Relaxed structures: Mg2GaSi

A uniaxial stress strained Mg2GaSi along [100]. Positive strain is tensile. Indices refer to the conventional cell of the ordered crystal (Amm2). The atoms and the rest of the lattice relaxed, so that the only stress is the imposed one.

Mg2GaSi (Amm2), relaxed in r2SCAN+SOC (our DFT code):
{"group": "Amm2", "cell": {"a": 3.915, "b": 4.11, "c": 9.533}, "sites": [["Ga", "2a", 0, 0, 0.2847], ["Mg", "2a", 0, 0, 0.0017], ["Mg", "2b", 0.5, 0, 0.725], ["Si", "2b", 0.5, 0, 0.4418]]}

Mg2GaSi (Amm2), relaxed in HSE06 (our DFT code):
{"group": "Amm2", "cell": {"a": 3.926, "b": 4.114, "c": 9.589}, "sites": [["Ga", "2a", 0, 0, 0.285], ["Mg", "2a", 0, 0, 0.0022], ["Mg", "2b", 0.5, 0, 0.7242], ["Si", "2b", 0.5, 0, 0.4417]]}

Mg2GaSi (Amm2), -0.75% uniaxial strain along [100], relaxed in r2SCAN (our DFT code):
{"group": "Amm2", "cell": {"a": 3.886, "b": 4.111, "c": 9.556}, "sites": [["Ga", "2a", 0, 0, 0.2847], ["Mg", "2a", 0, 0, 0.002], ["Mg", "2b", 0.5, 0, 0.7247], ["Si", "2b", 0.5, 0, 0.4419]]}

Mg2GaSi (Amm2), -0.75% uniaxial strain along [100], relaxed in PBEsol (our DFT code):
{"group": "Amm2", "cell": {"a": 3.87, "b": 4.09, "c": 9.588}, "sites": [["Ga", "2a", 0, 0, 0.2843], ["Mg", "2a", 0, 0, 0.0026], ["Mg", "2b", 0.5, 0, 0.7239], ["Si", "2b", 0.5, 0, 0.4424]]}

Mg2GaSi (Amm2), -0.75% uniaxial strain along [100], relaxed in LDA (VASP):
{"group": "Amm2", "cell": {"a": 3.837, "b": 4.048, "c": 9.471}, "sites": [["Ga", "2a", 0, 0, 0.2838], ["Mg", "2a", 0, 0, 0.0024], ["Mg", "2b", 0.5, 0, 0.7246], ["Si", "2b", 0.5, 0, 0.4425]]}

Mg2GaSi (Amm2), -0.75% uniaxial strain along [100], relaxed in r2SCAN+SOC (our DFT code):
{"group": "Amm2", "cell": {"a": 3.886, "b": 4.113, "c": 9.553}, "sites": [["Ga", "2a", 0, 0, 0.2847], ["Mg", "2a", 0, 0, 0.002], ["Mg", "2b", 0.5, 0, 0.7247], ["Si", "2b", 0.5, 0, 0.4419]]}

Mg2GaSi (Amm2), -0.75% uniaxial strain along [100], relaxed in TM (VASP):
{"group": "Amm2", "cell": {"a": 3.855, "b": 4.052, "c": 9.532}, "sites": [["Ga", "2a", 0, 0, 0.2845], ["Mg", "2a", 0, 0, 0.0015], ["Mg", "2b", 0.5, 0, 0.7243], ["Si", "2b", 0.5, 0, 0.4429]]}

Mg2GaSi (Amm2), -0.75% uniaxial strain along [100], relaxed in HSE06 (our DFT code):
{"group": "Amm2", "cell": {"a": 3.897, "b": 4.114, "c": 9.617}, "sites": [["Ga", "2a", 0, 0, 0.2851], ["Mg", "2a", 0, 0, 0.0026], ["Mg", "2b", 0.5, 0, 0.7237], ["Si", "2b", 0.5, 0, 0.4418]]}

Mg2GaSi (Amm2), -1.5% uniaxial strain along [100], relaxed in r2SCAN (our DFT code):
{"group": "Amm2", "cell": {"a": 3.857, "b": 4.114, "c": 9.577}, "sites": [["Ga", "2a", 0, 0, 0.2847], ["Mg", "2a", 0, 0, 0.0022], ["Mg", "2b", 0.5, 0, 0.7243], ["Si", "2b", 0.5, 0, 0.4419]]}

Mg2GaSi (Amm2), -1.5% uniaxial strain along [100], relaxed in PBEsol (our DFT code):
{"group": "Amm2", "cell": {"a": 3.841, "b": 4.093, "c": 9.612}, "sites": [["Ga", "2a", 0, 0, 0.2843], ["Mg", "2a", 0, 0, 0.0029], ["Mg", "2b", 0.5, 0, 0.7236], ["Si", "2b", 0.5, 0, 0.4425]]}

Mg2GaSi (Amm2), -1.5% uniaxial strain along [100], relaxed in LDA (VASP):
{"group": "Amm2", "cell": {"a": 3.808, "b": 4.051, "c": 9.494}, "sites": [["Ga", "2a", 0, 0, 0.2838], ["Mg", "2a", 0, 0, 0.0026], ["Mg", "2b", 0.5, 0, 0.7242], ["Si", "2b", 0.5, 0, 0.4426]]}

Mg2GaSi (Amm2), -1.5% uniaxial strain along [100], relaxed in r2SCAN+SOC (our DFT code):
{"group": "Amm2", "cell": {"a": 3.856, "b": 4.115, "c": 9.573}, "sites": [["Ga", "2a", 0, 0, 0.2847], ["Mg", "2a", 0, 0, 0.0022], ["Mg", "2b", 0.5, 0, 0.7243], ["Si", "2b", 0.5, 0, 0.442]]}

Mg2GaSi (Amm2), -1.5% uniaxial strain along [100], relaxed in HSE06 (our DFT code):
{"group": "Amm2", "cell": {"a": 3.867, "b": 4.114, "c": 9.644}, "sites": [["Ga", "2a", 0, 0, 0.2852], ["Mg", "2a", 0, 0, 0.0029], ["Mg", "2b", 0.5, 0, 0.7232], ["Si", "2b", 0.5, 0, 0.442]]}

Mg2GaSi (Amm2), -2.25% uniaxial strain along [100], relaxed in r2SCAN (our DFT code):
{"group": "Amm2", "cell": {"a": 3.827, "b": 4.116, "c": 9.598}, "sites": [["Ga", "2a", 0, 0, 0.2848], ["Mg", "2a", 0, 0, 0.0024], ["Mg", "2b", 0.5, 0, 0.724], ["Si", "2b", 0.5, 0, 0.442]]}

Mg2GaSi (Amm2), -2.25% uniaxial strain along [100], relaxed in PBEsol (our DFT code):
{"group": "Amm2", "cell": {"a": 3.812, "b": 4.096, "c": 9.635}, "sites": [["Ga", "2a", 0, 0, 0.2843], ["Mg", "2a", 0, 0, 0.0031], ["Mg", "2b", 0.5, 0, 0.7232], ["Si", "2b", 0.5, 0, 0.4426]]}

Mg2GaSi (Amm2), -2.25% uniaxial strain along [100], relaxed in LDA (VASP):
{"group": "Amm2", "cell": {"a": 3.779, "b": 4.054, "c": 9.516}, "sites": [["Ga", "2a", 0, 0, 0.2838], ["Mg", "2a", 0, 0, 0.0029], ["Mg", "2b", 0.5, 0, 0.7239], ["Si", "2b", 0.5, 0, 0.4427]]}

Mg2GaSi (Amm2), -2.25% uniaxial strain along [100], relaxed in r2SCAN+SOC (our DFT code):
{"group": "Amm2", "cell": {"a": 3.827, "b": 4.118, "c": 9.593}, "sites": [["Ga", "2a", 0, 0, 0.2847], ["Mg", "2a", 0, 0, 0.0024], ["Mg", "2b", 0.5, 0, 0.724], ["Si", "2b", 0.5, 0, 0.4421]]}

Mg2GaSi (Amm2), -2.25% uniaxial strain along [100], relaxed in TM (VASP):
{"group": "Amm2", "cell": {"a": 3.797, "b": 4.064, "c": 9.563}, "sites": [["Ga", "2a", 0, 0, 0.2835], ["Mg", "2a", 0, 0, 0.0018], ["Mg", "2b", 0.5, 0, 0.7246], ["Si", "2b", 0.5, 0, 0.4434]]}

Mg2GaSi (Amm2), -2.25% uniaxial strain along [100], relaxed in HSE06 (our DFT code):
{"group": "Amm2", "cell": {"a": 3.838, "b": 4.115, "c": 9.671}, "sites": [["Ga", "2a", 0, 0, 0.2852], ["Mg", "2a", 0, 0, 0.0032], ["Mg", "2b", 0.5, 0, 0.7227], ["Si", "2b", 0.5, 0, 0.4421]]}

Mg2GaSi (Amm2), -2.25% uniaxial strain along [100], other dimensions held, relaxed in r2SCAN (our DFT code):
{"group": "Amm2", "cell": {"a": 3.827, "b": 4.11, "c": 9.532}, "sites": [["Ga", "2a", 0, 0, 0.2844], ["Mg", "2a", 0, 0, 0.002], ["Mg", "2b", 0.5, 0, 0.7244], ["Si", "2b", 0.5, 0, 0.4423]]}

Mg2GaSi (Amm2), -2.25% uniaxial strain along [100], other dimensions held, relaxed in PBEsol (our DFT code):
{"group": "Amm2", "cell": {"a": 3.812, "b": 4.087, "c": 9.565}, "sites": [["Ga", "2a", 0, 0, 0.2839], ["Mg", "2a", 0, 0, 0.0026], ["Mg", "2b", 0.5, 0, 0.7238], ["Si", "2b", 0.5, 0, 0.4429]]}

Mg2GaSi (Amm2), -2.25% uniaxial strain along [100], other dimensions held, relaxed in LDA (VASP):
{"group": "Amm2", "cell": {"a": 3.779, "b": 4.045, "c": 9.449}, "sites": [["Ga", "2a", 0, 0, 0.2834], ["Mg", "2a", 0, 0, 0.0024], ["Mg", "2b", 0.5, 0, 0.7244], ["Si", "2b", 0.5, 0, 0.4429]]}

Mg2GaSi (Amm2), -2.25% uniaxial strain along [100], other dimensions held, relaxed in r2SCAN+SOC (our DFT code):
{"group": "Amm2", "cell": {"a": 3.827, "b": 4.11, "c": 9.533}, "sites": [["Ga", "2a", 0, 0, 0.2844], ["Mg", "2a", 0, 0, 0.0021], ["Mg", "2b", 0.5, 0, 0.7244], ["Si", "2b", 0.5, 0, 0.4423]]}

Mg2GaSi (Amm2), -2.25% uniaxial strain along [100], other dimensions held, relaxed in HSE06 (our DFT code):
{"group": "Amm2", "cell": {"a": 3.838, "b": 4.115, "c": 9.589}, "sites": [["Ga", "2a", 0, 0, 0.2848], ["Mg", "2a", 0, 0, 0.0026], ["Mg", "2b", 0.5, 0, 0.7234], ["Si", "2b", 0.5, 0, 0.4424]]}
